Relaxed point defects in GeSi7 (I213)

Each is one defect in a periodic cell, named by the atoms that it adds and removes. Nearby atoms may have rearranged, and its site needn't be the most stable one. Unless it was free, the lattice is the bulk crystal's, which may come from another functional.

One Ge vacancy (Ge7Si56, charge +2), loosely relaxed in r2SCAN:
63
Lattice="0 0 -10.9374 0 10.9374 0 10.9374 0 0" pbc="T T T"
Si 8.192 2.691 -10.924
Si 2.733 2.775 -10.864
Si 5.44 5.484 -10.922
Si 2.734 8.199 -10.924
Si 5.504 10.917 -10.919
Si 6.828 1.366 -9.558
Ge 9.608 4.082 -9.593
Si 1.381 6.831 -9.576
Si 6.819 6.842 -9.572
Si 4.086 9.605 -9.593
Si 4.105 4.114 -9.523
Si 9.53 9.543 -9.536
Si 0.014 8.195 -8.252
Si 8.196 0.019 -8.205
Si 2.772 0.08 -8.21
Si 0.074 2.737 -8.165
Si 5.491 2.75 -8.194
Si 2.746 5.494 -8.192
Si 8.175 5.469 -8.183
Si 5.459 8.231 -8.182
Si 9.601 1.351 -6.853
Ge 1.345 9.613 -6.861
Si 4.111 1.419 -6.835
Si 1.415 4.109 -6.828
Si 6.839 4.106 -6.825
Si 4.113 6.843 -6.837
Ge 9.581 6.844 -6.835
Si 6.838 9.596 -6.845
Si 5.481 0.021 -5.499
Si 8.226 2.76 -5.478
Si 0.016 5.444 -5.458
Si 5.457 5.461 -5.481
Si 2.755 8.179 -5.474
Si 8.198 8.251 -5.475
Si 10.914 0.024 -5.436
Si 2.746 2.749 -5.449
Si 1.363 1.384 -4.111
Si 6.838 1.37 -4.119
Si 4.101 4.116 -4.099
Si 9.592 4.099 -4.1
Si 1.366 6.824 -4.101
Ge 6.84 6.843 -4.1
Ge 4.105 9.584 -4.099
Si 9.564 9.576 -4.103
Si 5.465 2.76 -2.763
Si 10.908 8.185 -2.76
Si 8.178 10.912 -2.758
Si 2.688 0.018 -2.748
Si 0.015 2.737 -2.743
Si 2.755 5.464 -2.713
Si 8.246 5.468 -2.74
Si 5.465 8.201 -2.693
Si 9.54 1.406 -1.409
Ge 6.841 4.108 -1.357
Si 9.572 6.84 -1.374
Si 1.405 9.534 -1.399
Si 6.837 9.567 -1.367
Ge 4.079 1.348 -1.331
Si 1.347 4.088 -1.337
Si 4.095 6.841 -1.347
Si 10.667 10.669 -0.272
Si 0.02 5.506 -0.024
Si 8.18 8.181 -0.03

One Ge vacancy (Ge7Si56, charge -2, atomic moments summing to 0.9 μB), relaxed in r2SCAN:
63
Lattice="0 0 -10.9374 0 10.9374 0 10.9374 0 0" pbc="T T T"
Si 5.432 5.479 -10.906
Si 8.221 8.226 -10.919
Si 5.48 10.915 -10.92
Si 0.182 0.18 -10.76
Si 2.59 2.654 -10.773
Si 9.623 9.64 -9.652
Si 6.839 1.361 -9.564
Ge 9.623 4.048 -9.564
Si 4.062 4.075 -9.595
Si 1.374 6.843 -9.581
Si 6.832 6.846 -9.59
Si 4.06 9.612 -9.562
Si 2.653 0.159 -8.339
Si 0.166 2.6 -8.292
Si 10.92 8.23 -8.277
Si 5.445 2.73 -8.216
Si 2.723 5.449 -8.214
Si 8.168 5.449 -8.219
Si 5.453 8.216 -8.219
Si 8.23 10.929 -8.226
Si 4.071 1.349 -6.877
Si 9.612 1.384 -6.882
Si 1.344 4.067 -6.868
Si 4.089 6.829 -6.862
Ge 9.58 6.835 -6.851
Ge 1.374 9.625 -6.895
Si 6.833 9.594 -6.86
Si 6.824 4.081 -6.849
Si 5.477 0.038 -5.507
Si 10.909 0.023 -5.459
Si 2.725 2.728 -5.494
Si 8.214 2.725 -5.487
Si 0.034 5.435 -5.462
Si 5.437 5.442 -5.502
Si 2.719 8.171 -5.493
Si 8.207 8.259 -5.477
Si 1.357 1.378 -4.101
Si 6.843 1.354 -4.107
Si 4.078 4.094 -4.115
Si 9.588 4.084 -4.105
Si 1.349 6.834 -4.095
Ge 6.834 6.838 -4.106
Ge 4.086 9.585 -4.108
Si 9.575 9.584 -4.081
Si 5.443 2.723 -2.769
Si 8.222 0.022 -2.717
Si 10.925 2.717 -2.711
Si 2.722 5.455 -2.726
Si 8.253 5.467 -2.731
Si 0.018 8.224 -2.717
Si 5.463 8.213 -2.686
Si 2.661 10.925 -2.712
Ge 6.832 4.089 -1.359
Si 4.081 6.838 -1.351
Si 9.579 6.861 -1.364
Si 6.858 9.579 -1.358
Si 9.639 1.29 -1.316
Ge 4.04 1.379 -1.312
Si 1.377 4.065 -1.329
Si 1.287 9.624 -1.304
Si 8.228 2.664 -0.018
Si 0.019 5.485 -0.028
Si 2.713 8.231 -0.015

One Ge vacancy (Ge7Si56, charge -4), relaxed in r2SCAN:
63
Lattice="0 0 -10.9374 0 10.9374 0 10.9374 0 0" pbc="T T T"
Si 2.484 2.546 -10.859
Si 5.406 5.461 -10.907
Si 8.288 8.289 -10.872
Si 5.471 10.904 -10.927
Si 0.666 0.669 -10.272
Si 3.989 4.001 -9.653
Si 9.759 9.771 -9.657
Si 6.838 1.352 -9.578
Ge 9.578 4.061 -9.566
Si 1.362 6.841 -9.59
Si 6.835 6.853 -9.601
Si 4.072 9.57 -9.558
Si 2.543 0.081 -8.452
Si 0.078 2.489 -8.397
Si 10.896 8.223 -8.278
Si 5.402 2.698 -8.246
Si 2.693 5.405 -8.245
Si 8.14 5.45 -8.222
Si 5.454 8.189 -8.217
Si 8.225 10.909 -8.232
Si 3.998 1.289 -6.95
Si 9.566 1.383 -6.867
Si 1.287 3.992 -6.941
Si 6.787 4.063 -6.87
Si 4.069 6.789 -6.88
Ge 1.375 9.581 -6.881
Si 6.83 9.581 -6.858
Ge 9.565 6.825 -6.846
Si 5.458 0.036 -5.533
Si 10.9 0.015 -5.468
Si 2.695 2.696 -5.536
Si 8.186 2.726 -5.484
Si 0.033 5.409 -5.483
Si 5.429 5.432 -5.51
Si 2.716 8.141 -5.492
Si 8.214 8.264 -5.458
Si 4.058 4.073 -4.152
Si 6.85 1.341 -4.103
Si 1.348 1.365 -4.101
Si 9.577 4.086 -4.109
Si 1.337 6.838 -4.089
Ge 6.83 6.836 -4.108
Ge 4.093 9.569 -4.119
Si 9.584 9.596 -4.049
Si 5.446 2.72 -2.799
Si 2.721 5.458 -2.753
Si 8.286 0.071 -2.651
Si 10.905 2.712 -2.715
Si 8.26 5.485 -2.726
Si 5.479 8.219 -2.678
Si 0.067 8.292 -2.653
Si 2.661 10.9 -2.72
Ge 4.057 1.379 -1.36
Si 1.379 4.076 -1.372
Ge 6.82 4.097 -1.375
Si 4.081 6.834 -1.362
Si 9.592 6.893 -1.356
Si 6.89 9.587 -1.346
Si 9.768 1.286 -1.18
Si 1.283 9.764 -1.171
Si 8.219 2.665 -0.045
Si 0.011 5.475 -0.039
Si 2.707 8.228 -0.033

One Ge vacancy (Ge7Si56, charge +1, atomic moments summing to 0.4 μB), loosely relaxed in r2SCAN:
63
Lattice="0 0 -10.9374 0 10.9374 0 10.9374 0 0" pbc="T T T"
Si 5.438 5.482 -10.925
Si 5.505 10.912 -10.924
Si 2.703 2.741 -10.826
Si 6.834 1.362 -9.563
Ge 9.607 4.069 -9.6
Si 1.376 6.838 -9.581
Si 6.823 6.844 -9.586
Si 4.073 9.606 -9.599
Si 9.553 9.568 -9.576
Si 4.1 4.109 -9.532
Si 10.931 8.202 -8.26
Si 8.201 -0.001 -8.213
Si 2.742 0.117 -8.242
Si 0.106 2.708 -8.195
Si 5.486 2.742 -8.202
Si 2.737 5.489 -8.2
Si 8.169 5.463 -8.19
Si 5.453 8.225 -8.191
Si 9.601 1.345 -6.867
Ge 1.339 9.615 -6.876
Si 4.106 1.41 -6.841
Si 1.405 4.103 -6.833
Si 6.833 4.099 -6.832
Si 4.107 6.836 -6.844
Ge 9.574 6.84 -6.839
Si 6.834 9.587 -6.848
Si 5.478 0.017 -5.501
Si 2.738 2.741 -5.454
Si 8.221 2.752 -5.484
Si 0.013 5.442 -5.46
Si 5.454 5.458 -5.485
Si 2.748 8.174 -5.482
Si 8.2 8.252 -5.471
Si 10.909 0.02 -5.436
Si 1.359 1.379 -4.105
Si 6.84 1.357 -4.117
Si 4.095 4.11 -4.107
Si 9.584 4.095 -4.104
Si 1.353 6.826 -4.099
Ge 6.837 6.841 -4.102
Ge 4.099 9.576 -4.103
Si 9.562 9.574 -4.09
Si 5.457 2.751 -2.769
Si 10.933 2.73 -2.737
Si 2.747 5.456 -2.718
Si 8.247 5.472 -2.738
Si 5.468 8.204 -2.69
Si 10.927 8.201 -2.744
Si 2.678 10.934 -2.74
Si 8.195 10.932 -2.743
Si 9.565 1.367 -1.386
Ge 6.835 4.102 -1.366
Si 4.091 6.837 -1.356
Si 9.571 6.852 -1.377
Si 1.363 9.555 -1.375
Si 6.85 9.565 -1.37
Ge 4.067 1.341 -1.331
Si 1.342 4.072 -1.334
Si 10.874 10.876 -0.065
Si 8.198 2.682 -0.009
Si 0.016 5.506 -0.03
Si 2.727 8.205 -0.006
Si 8.197 8.198 -0.012

One Ge vacancy (Ge7Si56, charge -1, atomic moments summing to 0.4 μB), relaxed in r2SCAN:
63
Lattice="0 0 -10.9374 0 10.9374 0 10.9374 0 0" pbc="T T T"
Si 5.419 5.469 -10.91
Si 8.188 8.227 -10.936
Si 5.457 10.928 -10.904
Si 0.131 0.133 -10.799
Si 2.406 2.746 -10.59
Si 9.603 9.616 -9.659
Si 6.835 1.37 -9.567
Ge 9.629 4.072 -9.617
Si 1.372 6.845 -9.585
Si 6.839 6.819 -9.591
Si 4.1 9.55 -9.568
Si 4.049 4.101 -9.549
Si 0.347 2.688 -8.504
Si 10.916 8.22 -8.282
Si 2.763 0.002 -8.218
Si 8.244 0.003 -8.248
Si 5.45 2.735 -8.211
Si 8.183 5.433 -8.217
Si 2.752 5.509 -8.186
Si 5.493 8.2 -8.201
Si 9.725 1.382 -7.009
Si 1.387 4.089 -6.891
Ge 9.578 6.83 -6.855
Si 6.854 9.609 -6.861
Si 4.098 1.364 -6.849
Si 6.839 4.073 -6.847
Si 4.125 6.846 -6.825
Ge 1.368 9.555 -6.846
Si 5.487 0.031 -5.495
Si 10.926 0.038 -5.486
Si 2.729 2.734 -5.492
Si 8.268 2.714 -5.54
Si 0.029 5.421 -5.478
Si 5.453 5.429 -5.486
Si 8.21 8.26 -5.484
Si 2.738 8.15 -5.445
Si 1.354 1.389 -4.104
Si 6.849 1.354 -4.11
Si 4.078 4.085 -4.101
Si 9.586 4.079 -4.117
Si 1.348 6.8 -4.084
Ge 6.833 6.845 -4.108
Ge 4.085 9.602 -4.082
Si 9.571 9.603 -4.11
Si 0.005 8.229 -2.751
Si 2.641 0.004 -2.696
Si 8.213 0.017 -2.728
Si 5.401 2.711 -2.727
Si 10.912 2.716 -2.713
Si 2.723 5.432 -2.704
Si 8.24 5.461 -2.745
Si 5.457 8.213 -2.684
Ge 6.818 4.086 -1.365
Si 4.076 6.832 -1.352
Si 9.542 6.897 -1.403
Si 6.83 9.597 -1.363
Si 9.618 1.289 -1.331
Si 1.321 4.086 -1.309
Si 1.28 9.608 -1.319
Ge 3.922 1.385 -1.202
Si 10.916 5.55 -0.062
Si 8.218 2.667 -0.031
Si 2.707 8.223 -0.021

One Ge vacancy (Ge7Si56, charge -3, atomic moments summing to 0.4 μB), loosely relaxed in r2SCAN:
63
Lattice="0 0 -10.9374 0 10.9374 0 10.9374 0 0" pbc="T T T"
Si 5.427 5.471 -10.898
Si 8.233 8.252 -10.903
Si 5.449 10.917 -10.9
Si 0.297 0.268 -10.659
Si 2.445 2.662 -10.746
Si 6.838 1.362 -9.571
Si 4.023 4.054 -9.621
Ge 9.616 4.074 -9.574
Si 6.843 6.842 -9.583
Si 1.372 6.851 -9.582
Si 9.661 9.665 -9.633
Si 4.072 9.585 -9.51
Si 2.56 0.103 -8.405
Si 0.204 2.611 -8.405
Si 10.926 8.229 -8.255
Si 5.402 2.698 -8.231
Si 2.724 5.449 -8.219
Si 8.16 5.439 -8.22
Si 5.475 8.198 -8.213
Si 8.238 10.935 -8.224
Si 4.018 1.274 -6.927
Si 9.651 1.396 -6.921
Si 1.335 4.056 -6.893
Si 6.807 4.051 -6.869
Si 4.099 6.815 -6.856
Ge 1.418 9.583 -6.863
Si 6.844 9.595 -6.854
Ge 9.577 6.824 -6.849
Si 5.471 0.046 -5.52
Si 10.927 0.02 -5.479
Si 2.719 2.698 -5.528
Si 8.223 2.714 -5.505
Si 0.039 5.429 -5.462
Si 5.442 5.42 -5.503
Si 2.729 8.146 -5.468
Si 8.219 8.263 -5.469
Si 6.843 1.348 -4.109
Si 1.354 1.378 -4.099
Si 4.066 4.07 -4.13
Si 9.584 4.083 -4.112
Si 1.359 6.83 -4.083
Ge 6.832 6.839 -4.108
Ge 4.097 9.586 -4.103
Si 9.584 9.606 -4.078
Si 5.429 2.712 -2.762
Si 8.235 0.043 -2.7
Si 10.921 2.728 -2.712
Si 2.726 5.454 -2.736
Si 8.254 5.474 -2.73
Si 5.472 8.218 -2.674
Si 0.033 8.25 -2.707
Si 2.67 10.93 -2.706
Ge 6.824 4.091 -1.363
Si 9.574 6.894 -1.37
Si 9.666 1.298 -1.291
Ge 3.994 1.405 -1.274
Si 1.375 4.099 -1.348
Si 4.086 6.833 -1.35
Si 1.31 9.648 -1.271
Si 6.855 9.601 -1.342
Si 8.229 2.674 -0.026
Si 0.007 5.511 -0.045
Si 2.735 8.232 -0.004

One Si vacancy (Ge8Si55, charge +2), loosely relaxed in r2SCAN:
63
Lattice="0 0 -10.9374 0 10.9374 0 10.9374 0 0" pbc="T T T"
Si 2.752 2.734 -10.911
Si 5.438 5.484 -10.923
Si 5.459 10.932 -10.905
Si 6.844 1.34 -9.567
Si 4.083 4.12 -9.568
Ge 9.578 4.075 -9.596
Si 1.363 6.813 -9.592
Si 6.81 6.845 -9.595
Si 4.079 9.526 -9.604
Si 9.536 9.557 -9.595
Ge 1.374 1.274 -9.537
Si 5.487 2.757 -8.267
Si 10.929 8.2 -8.293
Si 2.726 5.473 -8.209
Si 8.158 5.468 -8.207
Si 5.439 8.217 -8.18
Si 8.211 10.934 -8.21
Si 0.018 2.699 -8.131
Ge 1.363 9.594 -6.919
Si 6.843 9.582 -6.862
Si 9.542 1.369 -6.821
Si 1.373 4.114 -6.842
Si 6.835 4.104 -6.812
Si 4.102 6.813 -6.847
Ge 9.573 6.84 -6.831
Si 4.343 1.626 -6.597
Si 10.928 0.043 -5.475
Si 8.204 2.742 -5.462
Si 0.015 5.446 -5.457
Si 5.449 5.455 -5.486
Si 2.753 8.185 -5.514
Si 8.197 8.247 -5.48
Si 5.516 10.916 -5.461
Si 2.685 2.767 -5.437
Si 1.354 1.365 -4.091
Si 6.866 1.386 -4.088
Si 4.116 4.123 -4.092
Si 9.581 4.095 -4.101
Si 1.346 6.838 -4.117
Ge 6.841 6.837 -4.1
Ge 4.083 9.569 -4.093
Si 9.577 9.554 -4.111
Si 5.473 2.739 -2.777
Si 10.93 2.726 -2.734
Si 2.735 5.473 -2.731
Si 8.245 5.463 -2.736
Si 5.458 8.197 -2.694
Si 10.928 8.191 -2.749
Si 2.682 10.935 -2.73
Si 8.208 10.933 -2.729
Ge 4.106 1.366 -1.384
Si 9.581 1.358 -1.37
Si 1.346 4.087 -1.368
Ge 6.838 4.099 -1.363
Si 4.096 6.836 -1.356
Si 9.569 6.835 -1.379
Si 1.346 9.55 -1.388
Si 6.83 9.545 -1.36
Si 8.199 2.672 -0.008
Si 0.01 5.478 -0.032
Si 2.698 8.195 -0.012
Si 8.19 8.186 -0.013
Si 10.912 10.876 -0.022

One Si vacancy (Ge8Si55, charge -2, atomic moments summing to 0.9 μB), loosely relaxed in r2SCAN:
63
Lattice="0 0 -10.9374 0 10.9374 0 10.9374 0 0" pbc="T T T"
Si 5.548 0.049 -10.907
Si 10.91 5.439 -10.924
Ge 9.316 3.809 -9.892
Si 6.95 1.49 -9.663
Ge 1.373 1.414 -9.574
Si 4.13 4.153 -9.58
Si 1.373 6.837 -9.629
Si 6.865 6.846 -9.58
Si 4.151 9.595 -9.6
Si 9.586 9.603 -9.604
Si 8.234 0.069 -8.255
Si 5.517 2.761 -8.256
Si 8.235 5.401 -8.319
Si 0.015 8.211 -8.282
Si 2.812 0.035 -8.234
Si 10.891 2.825 -8.246
Si 2.732 5.492 -8.229
Si 5.502 8.227 -8.227
Si 4.15 1.407 -6.864
Si 9.607 1.416 -6.863
Si 1.375 4.106 -6.868
Si 6.863 4.136 -6.882
Si 4.124 6.847 -6.874
Ge 9.565 6.825 -6.899
Ge 1.384 9.597 -6.871
Si 6.87 9.621 -6.877
Si -0.001 0.053 -5.47
Si 5.53 0.059 -5.505
Si 2.754 2.763 -5.5
Si 8.231 2.773 -5.5
Si 0.039 5.474 -5.487
Si 5.474 5.466 -5.517
Si 2.754 8.183 -5.496
Si 8.244 8.27 -5.497
Si 1.377 1.408 -4.114
Si 6.877 1.415 -4.117
Si 4.125 4.12 -4.132
Si 9.61 4.128 -4.115
Si 1.389 6.847 -4.115
Ge 6.866 6.849 -4.109
Ge 4.129 9.6 -4.119
Si 9.587 9.621 -4.105
Si 5.53 2.805 -2.771
Si 2.769 5.49 -2.755
Si 0.013 8.227 -2.76
Si 2.715 0.037 -2.745
Si 8.246 0.066 -2.725
Si 0.008 2.764 -2.723
Si 8.264 5.455 -2.706
Si 5.511 8.239 -2.694
Ge 4.148 1.411 -1.387
Si 1.38 4.163 -1.383
Si 9.623 6.848 -1.374
Si 4.13 6.858 -1.374
Si 1.368 9.597 -1.389
Si 6.884 9.622 -1.362
Si 9.523 1.486 -1.313
Ge 6.998 3.972 -1.238
Si 10.912 0.042 -0.047
Si 2.756 2.814 -0.019
Si 5.51 5.484 -0.014
Si 2.752 8.23 -0.013
Si 8.229 8.211 -0.023

One Si vacancy (Ge8Si55, charge -4), loosely relaxed in r2SCAN:
63
Lattice="0 0 -10.9374 0 10.9374 0 10.9374 0 0" pbc="T T T"
Si 0.056 0.064 -10.885
Si 2.693 2.753 -10.918
Si 5.433 5.492 -10.922
Si 8.219 8.219 -10.921
Si 5.471 10.879 -10.894
Si 2.818 8.315 -10.834
Si 6.818 1.369 -9.575
Si 4.108 4.079 -9.569
Ge 9.57 4.104 -9.57
Si 6.825 6.844 -9.567
Si 1.399 6.892 -9.558
Si 9.613 9.592 -9.567
Ge 1.609 1.246 -9.343
Si 4.044 9.794 -9.342
Si 5.315 2.568 -8.184
Si 0.026 2.703 -8.197
Si 8.125 5.44 -8.195
Si 2.728 5.451 -8.214
Si 5.447 8.225 -8.233
Si 0.088 8.294 -8.171
Si 8.197 10.935 -8.214
Si 3.65 0.854 -7.363
Si 6.742 4.007 -6.901
Si 4.093 6.833 -6.852
Ge 9.588 6.845 -6.868
Ge 1.607 9.802 -6.945
Si 9.571 1.364 -6.831
Si 1.38 4.069 -6.823
Si 6.819 9.579 -6.84
Si 5.331 0.061 -5.668
Si 2.782 2.56 -5.641
Si 8.155 2.708 -5.496
Si 0.02 5.437 -5.457
Si 5.413 5.398 -5.522
Si 2.688 8.17 -5.503
Si 8.202 8.239 -5.477
Si 0 10.921 -5.477
Si 6.762 1.298 -4.194
Si 4.019 4.02 -4.194
Si 1.358 1.387 -4.138
Si 9.559 4.071 -4.124
Si 1.368 6.824 -4.09
Ge 6.812 6.811 -4.122
Ge 4.103 9.569 -4.14
Si 9.573 9.58 -4.093
Si 8.181 0.007 -2.761
Si 5.438 2.707 -2.834
Si 2.75 5.455 -2.753
Si 2.676 10.93 -2.755
Si 10.934 2.728 -2.74
Si 8.245 5.461 -2.741
Si 0.017 8.219 -2.716
Si 5.458 8.2 -2.692
Si 9.583 1.338 -1.372
Ge 4.097 1.359 -1.364
Si 1.372 4.118 -1.378
Ge 6.807 4.083 -1.393
Si 9.579 6.851 -1.364
Si 6.847 9.575 -1.363
Si 4.062 6.866 -1.334
Si 1.376 9.585 -1.315
Si 8.201 2.683 -0.018
Si 0.041 5.517 -0.006

One Si vacancy (Ge8Si55, charge +1, atomic moments summing to 0.4 μB), loosely relaxed in r2SCAN:
63
Lattice="0 0 -10.9374 0 10.9374 0 10.9374 0 0" pbc="T T T"
Si 5.466 0.006 -10.896
Si 2.763 2.74 -10.902
Si 5.446 5.487 -10.919
Si 6.838 1.364 -9.555
Si 4.106 4.113 -9.556
Ge 9.583 4.083 -9.591
Si 1.371 6.816 -9.584
Si 6.818 6.85 -9.59
Si 4.074 9.536 -9.595
Si 9.541 9.565 -9.589
Ge 1.389 1.259 -9.521
Si 10.932 8.202 -8.284
Si 8.205 0 -8.207
Si 5.469 2.738 -8.215
Si 2.73 5.466 -8.205
Si 8.159 5.469 -8.194
Si 5.447 8.223 -8.172
Si 0.025 2.707 -8.123
Ge 1.375 9.61 -6.929
Si 4.143 1.424 -6.79
Si 9.541 1.374 -6.818
Si 1.382 4.109 -6.821
Si 6.827 4.094 -6.83
Si 4.107 6.812 -6.842
Ge 9.577 6.842 -6.828
Si 6.839 9.591 -6.842
Si 5.49 0.015 -5.485
Si 10.933 0.054 -5.467
Si 2.723 2.741 -5.459
Si 8.195 2.748 -5.46
Si 5.453 5.444 -5.485
Si 2.762 8.192 -5.507
Si 8.201 8.25 -5.472
Si 0.019 5.449 -5.448
Si 1.361 1.385 -4.094
Si 6.848 1.372 -4.11
Si 4.102 4.106 -4.111
Si 9.579 4.094 -4.099
Si 1.352 6.843 -4.11
Ge 6.839 6.834 -4.101
Ge 4.102 9.577 -4.096
Si 9.58 9.56 -4.106
Si 5.476 2.741 -2.79
Si 2.683 0 -2.734
Si 8.202 0.009 -2.736
Si 10.933 2.734 -2.728
Si 2.749 5.469 -2.737
Si 8.248 5.467 -2.733
Si 5.465 8.201 -2.688
Si 10.931 8.196 -2.743
Ge 4.111 1.372 -1.386
Si 9.578 1.361 -1.371
Si 1.354 4.094 -1.364
Ge 6.837 4.098 -1.368
Si 4.099 6.834 -1.356
Si 9.572 6.839 -1.374
Si 1.35 9.555 -1.385
Si 6.836 9.554 -1.355
Si 8.201 2.681 -0.004
Si 0.017 5.485 -0.027
Si 2.705 8.196 -0.01
Si 8.196 8.194 -0.007
Si 10.912 10.885 -0.022

One Si vacancy (Ge8Si55, charge -1, atomic moments summing to 0.5 μB), loosely relaxed in r2SCAN:
63
Lattice="0 0 -10.9374 0 10.9374 0 10.9374 0 0" pbc="T T T"
Si 0 5.476 -10.918
Si 5.487 5.526 -10.934
Ge 9.364 3.893 -9.879
Si 6.981 1.403 -9.756
Ge 1.373 1.417 -9.57
Si 4.131 4.152 -9.588
Si 1.398 6.846 -9.611
Si 6.871 6.858 -9.571
Si 4.144 9.589 -9.588
Si 9.603 9.568 -9.591
Si 8.264 0.06 -8.269
Si 5.574 2.772 -8.32
Si 10.894 2.836 -8.251
Si 8.247 5.425 -8.307
Si 0.034 8.201 -8.261
Si 2.811 0.04 -8.232
Si 2.743 5.486 -8.219
Si 5.502 8.231 -8.219
Si 4.176 1.406 -6.89
Si 9.608 1.426 -6.869
Si 1.38 4.106 -6.862
Si 6.88 4.129 -6.896
Si 4.128 6.843 -6.871
Ge 9.579 6.829 -6.88
Ge 1.392 9.6 -6.86
Si 6.867 9.628 -6.881
Si 5.531 0.064 -5.509
Si 10.934 0.063 -5.472
Si 2.757 2.765 -5.496
Si 8.231 2.77 -5.5
Si 0.043 5.465 -5.474
Si 5.479 5.454 -5.529
Si 2.755 8.178 -5.495
Si 8.251 8.282 -5.499
Si 1.347 1.411 -4.087
Si 6.88 1.411 -4.118
Si 4.129 4.119 -4.128
Si 9.602 4.12 -4.104
Si 1.388 6.844 -4.113
Ge 6.858 6.848 -4.126
Ge 4.12 9.604 -4.13
Si 9.592 9.629 -4.103
Si 2.705 0.037 -2.751
Si 5.526 2.788 -2.771
Si 2.759 5.482 -2.756
Si 0.018 8.234 -2.766
Si 8.221 0.045 -2.721
Si 10.884 2.77 -2.655
Si 8.283 5.486 -2.717
Si 5.491 8.224 -2.718
Ge 4.134 1.404 -1.394
Si 1.372 4.16 -1.37
Si 4.11 6.862 -1.385
Si 9.633 6.862 -1.37
Si 1.369 9.597 -1.393
Si 6.868 9.581 -1.383
Ge 6.943 4.057 -1.27
Si 9.447 1.418 -1.23
Si 5.524 0.005 -0.012
Si 10.918 0.02 -0.02
Si 2.755 2.809 -0.019
Si 2.751 8.239 -0.011
Si 8.229 8.21 -0.024

One Si vacancy (Ge8Si55, charge -3, atomic moments summing to 0.4 μB), loosely relaxed in r2SCAN:
63
Lattice="0 0 -10.9374 0 10.9374 0 10.9374 0 0" pbc="T T T"
Si 5.581 0.065 -10.883
Si 10.876 5.42 -10.934
Ge 9.201 3.737 -9.988
Si 7.058 1.489 -9.687
Ge 1.372 1.409 -9.57
Si 4.154 4.155 -9.597
Si 1.362 6.815 -9.644
Si 6.849 6.846 -9.588
Si 4.157 9.601 -9.603
Si 9.593 9.587 -9.595
Si 5.554 2.742 -8.291
Si 10.856 2.825 -8.277
Si 8.22 5.383 -8.345
Si 0.019 8.19 -8.28
Si 2.818 0.036 -8.231
Si 8.231 0.042 -8.239
Si 2.732 5.474 -8.24
Si 5.501 8.23 -8.224
Si 4.164 1.419 -6.871
Si 9.611 1.408 -6.862
Si 1.361 4.084 -6.887
Si 6.859 4.128 -6.887
Si 4.117 6.841 -6.882
Ge 9.554 6.804 -6.908
Ge 1.385 9.592 -6.87
Si 6.872 9.621 -6.866
Si 0.003 0.055 -5.462
Si 5.539 0.076 -5.494
Si 2.755 2.769 -5.499
Si 8.234 2.77 -5.498
Si 0.035 5.455 -5.489
Si 5.469 5.465 -5.521
Si 2.755 8.18 -5.494
Si 8.243 8.276 -5.507
Si 1.37 1.421 -4.097
Si 6.882 1.434 -4.089
Si 4.136 4.111 -4.121
Si 9.592 4.133 -4.098
Si 1.383 6.84 -4.119
Ge 6.864 6.875 -4.133
Ge 4.123 9.616 -4.12
Si 9.585 9.624 -4.101
Si 2.765 5.487 -2.757
Si 0.018 8.232 -2.761
Si 2.726 0.057 -2.729
Si 8.26 0.076 -2.703
Si 10.909 2.753 -2.69
Si 5.575 2.862 -2.726
Si 8.222 5.488 -2.73
Si 5.503 8.25 -2.7
Ge 4.18 1.431 -1.375
Si 1.37 4.158 -1.382
Si 9.616 6.849 -1.393
Si 4.112 6.876 -1.373
Si 1.378 9.598 -1.385
Si 6.883 9.624 -1.36
Si 9.497 1.478 -1.227
Ge 7.078 4.015 -1.172
Si 5.499 5.508 -0.056
Si 10.92 0.021 -0.048
Si 2.757 2.815 -0.015
Si 2.744 8.233 -0.012
Si 8.229 8.208 -0.024

One interstitial Ge atom (Ge9Si56, charge +2), loosely relaxed in r2SCAN:
65
Lattice="0 0 -10.9374 0 10.9374 0 10.9374 0 0" pbc="T T T"
Si 5.42 5.502 -10.935
Ge 1.233 1.363 -9.569
Ge 4.052 1.398 -9.62
Si 6.862 1.357 -9.558
Ge 9.523 4.118 -9.574
Si 4.062 4.178 -9.552
Si 1.33 6.836 -9.577
Si 6.787 6.844 -9.567
Si 4.072 9.504 -9.563
Si 9.514 9.561 -9.581
Si 10.882 8.191 -8.261
Si 2.666 5.483 -8.186
Si 8.13 5.489 -8.208
Si 5.447 8.187 -8.182
Si 8.182 10.917 -8.187
Si 5.51 2.807 -8.113
Si 10.866 2.763 -8.137
Si 2.679 10.873 -8.126
Si 4.067 1.378 -6.771
Si 9.515 1.374 -6.818
Si 1.331 4.104 -6.819
Si 6.847 4.162 -6.767
Si 4.063 6.828 -6.845
Ge 9.538 6.838 -6.828
Ge 1.262 9.509 -6.765
Si 6.805 9.574 -6.836
Si 5.464 0.005 -5.478
Si 2.674 2.743 -5.451
Si 5.396 5.472 -5.474
Si 2.691 8.133 -5.457
Si 8.168 8.245 -5.464
Si 10.851 0.022 -5.434
Si 8.176 2.732 -5.449
Si 10.917 5.446 -5.444
Si 1.307 1.374 -4.106
Si 6.809 1.368 -4.112
Si 4.051 4.113 -4.115
Si 9.542 4.098 -4.097
Si 1.318 6.825 -4.09
Ge 6.8 6.844 -4.095
Ge 4.059 9.565 -4.112
Si 9.528 9.575 -4.087
Si 8.169 0.001 -2.753
Si 5.453 2.765 -2.81
Si 2.701 5.486 -2.75
Si 2.612 10.901 -2.761
Si 10.884 2.722 -2.746
Si 8.207 5.47 -2.736
Si 5.412 8.195 -2.701
Si 10.887 8.194 -2.743
Ge 4.063 1.359 -1.474
Si 9.527 1.358 -1.387
Ge 6.803 4.104 -1.367
Si 1.264 4.184 -1.442
Si 4.051 6.838 -1.358
Si 9.532 6.848 -1.372
Si 1.305 9.546 -1.37
Si 6.871 9.512 -1.42
Si 2.623 2.856 -0.068
Si 10.846 10.887 -0.051
Si 8.179 2.699 -0.017
Si 10.901 5.51 -0.023
Si 2.677 8.193 -0.013
Si 8.169 8.181 0.001
Si 5.524 10.845 -0.037
